Relaxed structures: Fm-3m SrF2(110) on F-43m ZnSe(110)

1 cell of SrF2(110) on 1 of ZnSe(110), with [1-10] along [1-10]; the film is strained by −2.2% and −2.2% in the plane and +2.0% along its normal. The learned potential PET-MAD placed the film on the substrate, for up to three pairs of terminations. DFT then relaxed up to 6 Å on each side of the interface, with the rest of the substrate held and the rest of the film rigid, and the same atoms of each slab alone.

The strained slab of Fm-3m SrF2(110) alone (18 F and 9 Sr atoms), relaxed in r2SCAN+rVV10:
27
Lattice="3.9914 0 0 0 5.6447 0 0 0 30.24" pbc="T T F"
F 3.99 2.275 6.796
F 3.989 5.007 6.806
Sr 1.993 3.643 6.935
Sr 3.988 0.823 8.813
F 1.993 2.259 8.897
F 1.994 5.034 8.898
F 3.989 2.206 10.946
F 3.989 5.082 10.948
Sr 1.992 3.646 10.977
Sr 3.988 0.824 13.039
F 1.993 2.257 13.039
F 1.993 5.035 13.039
F 3.989 2.212 15.121
Sr 1.993 3.646 15.121
F 3.988 5.079 15.121
Sr 3.988 0.824 17.203
F 1.993 2.257 17.203
F 1.993 5.035 17.204
F 3.989 2.207 19.296
Sr 1.992 3.645 19.265
F 3.989 5.082 19.296
F 1.993 2.257 21.346
F 1.993 5.034 21.345
Sr 3.987 0.823 21.425
Sr 1.994 3.644 23.306
F 3.99 2.279 23.444
F 3.99 5.007 23.438
